Relaxed surfaces of SAs2Sn6P3 (Cmmm)

Miller indices refer to the conventional cell with roughly a = 17.0 Å, b = 5.7 Å, c = 5.7 Å. A slab's termination, or an adsorbate's site, needn't be the most stable one. Unless it was free, the lattice is the bulk crystal's, which may come from another functional.

A (100) slab (4 As, 6 P, 2 S and 12 Sn atoms), relaxed in r2SCAN with the first 8 atoms held:
24
Lattice="5.6429 0 0 0 5.6554 0 0 0 28.4533" pbc="T T F"
As 0 0 12.816
Sn 2.821 0 12.814
Sn 0 2.828 12.787
P 2.821 2.828 12.808
Sn 0 0 15.637
P 2.821 0 15.637
S 0 2.828 15.637
Sn 2.821 2.828 15.637
S 0 0 7.134
Sn 0 2.828 7.095
P 2.821 2.828 7.052
Sn 2.821 0 7.212
Sn 2.821 2.828 9.772
Sn 0 0 9.869
P 2.821 0 9.887
As 0 2.828 9.891
As 0 0 18.532
Sn 2.821 0 18.519
P 2.821 2.828 18.551
Sn 0 2.828 18.83
P 2.821 0 21.221
Sn 2.821 2.828 21.211
Sn 0 0 21.317
As 0 2.828 21.643

A (100) slab (4 As, 6 P, 2 S and 12 Sn atoms), relaxed in r2SCAN:
24
Lattice="5.6429 0 0 0 5.6554 0 0 0 28.4772" pbc="T T F"
As 0 0 6.876
Sn 0 2.828 7.145
P 2.821 2.828 7.172
Sn 2.821 0 7.292
Sn 0 0 9.747
S 0 2.828 9.785
Sn 2.821 2.828 9.865
P 2.821 0 9.953
As 0 0 12.714
Sn 2.821 0 12.842
P 2.821 2.828 12.856
Sn 0 2.828 12.98
Sn 0 0 15.497
P 2.821 0 15.621
Sn 2.821 2.828 15.635
As 0 2.828 15.763
P 2.821 2.828 18.524
Sn 2.821 0 18.613
S 0 0 18.693
Sn 0 2.828 18.73
Sn 2.821 2.828 21.185
Sn 0 0 21.332
P 2.821 0 21.306
As 0 2.828 21.601

A (001) slab (4 As, 6 P, 2 S and 12 Sn atoms), relaxed in r2SCAN with the first 12 atoms held:
24
Lattice="5.6554 0 0 -2.8277 8.4971 0 0 0 22.7444" pbc="T T F"
S 0 0 9.961
Sn 2.828 0 9.961
As 2.828 2.821 9.961
Sn 0 2.85 9.961
Sn 2.828 5.647 9.961
As 0 5.676 9.961
Sn 0 0 12.783
P 2.828 0 12.783
P 0 2.829 12.783
Sn 2.828 2.823 12.783
Sn 0 5.674 12.783
P 2.828 5.668 12.783
P 2.828 0 7.219
P 0 2.818 7.204
Sn 2.828 2.822 7.225
Sn 0 5.675 7.225
P 2.828 5.679 7.204
Sn 0 0 7.27
Sn 2.828 0 15.423
Sn 0 2.822 15.411
Sn 2.828 5.675 15.411
S 0 0 15.503
As 2.828 2.792 15.681
As 0 5.706 15.681

A (110) slab (8 As, 12 P, 4 S and 24 Sn atoms), relaxed in r2SCAN:
48
Lattice="8.9553 0 0 0 11.2859 0 0 0 25.0121" pbc="T T F"
Sn 0.197 8.573 7.214
S 0.223 11.175 7.195
Sn 2.728 5.645 7.958
P 2.825 2.734 8.087
P 2.712 8.522 8.131
Sn 2.657 0.026 8.172
As 5.392 5.612 8.753
As 5.509 0.016 8.927
Sn 5.23 2.801 9.105
Sn 5.408 8.457 9.075
Sn 8.158 0.047 9.529
P 8.158 8.486 9.72
Sn 8.074 5.664 9.778
P 8.109 2.786 9.92
Sn 1.798 2.815 10.495
As 1.846 5.628 10.584
Sn 1.839 8.467 10.629
As 1.775 0.003 10.782
Sn 4.54 5.643 11.444
P 4.569 8.461 11.547
Sn 4.529 11.28 11.527
P 4.55 2.821 11.65
S 7.241 5.68 12.275
Sn 7.207 2.805 12.404
Sn 7.132 8.448 12.608
S 7.098 0.037 12.737
P 0.834 8.464 13.363
P 0.815 2.818 13.465
Sn 0.855 5.637 13.485
Sn 0.844 0 13.568
As 3.609 5.646 14.23
Sn 3.545 2.824 14.384
As 3.538 11.271 14.428
Sn 3.586 8.458 14.517
P 6.23 8.429 15.092
Sn 6.265 0.021 15.234
P 6.181 2.843 15.293
Sn 6.181 5.689 15.483
Sn 8.931 2.814 15.937
Sn 0.154 8.444 15.907
As 8.83 5.659 16.085
As 8.948 11.255 16.259
Sn 2.726 5.669 16.84
P 2.672 2.879 16.881
P 2.559 8.377 16.925
Sn 2.656 0.002 17.054
Sn 5.187 2.93 17.798
S 5.161 5.532 17.817
